Relaxed surfaces of Co2FeAl (Fm-3m)

Miller indices refer to the conventional cell with roughly a = 5.7 Å. A slab's termination, or an adsorbate's site, needn't be the most stable one. Unless it was free, the lattice is the bulk crystal's, which may come from another functional.

A (111) slab (8 Al, 16 Co and 8 Fe atoms, net moment 43.3 μB), relaxed in r2SCAN with the first 10 atoms held:
32
Lattice="4.0013 0 0 0 6.9305 0 0 0 27.2082" pbc="T T F"
Co 2.001 1.155 11.971
Co 0 4.62 11.971
Al 0 0 12.787
Al 2.001 3.465 12.787
Co 0 2.31 13.604
Co 2.001 5.775 13.604
Fe 2.001 1.155 14.421
Fe 0 4.62 14.421
Co 0 0 15.238
Co 2.001 3.465 15.238
Co 0 4.606 7.187
Fe 0 0.018 7.982
Fe 2.001 3.433 8.003
Co 2.001 5.74 8.619
Co 0 2.342 8.717
Al 2.001 1.149 9.429
Al 0 4.626 9.563
Co 0 0.012 10.315
Co 2.001 3.457 10.346
Fe 0 2.305 11.172
Fe 2.001 5.782 11.155
Al 2.001 5.781 16.044
Al 0 2.304 16.078
Co 2.001 1.141 16.873
Co 0 4.633 16.858
Fe 2.001 3.449 17.615
Fe 0 0.02 17.765
Co 2.001 5.718 18.467
Co 0 2.39 18.607
Al 2.001 1.028 19.302
Al 0 4.819 19.354
Co 2.001 3.456 19.917
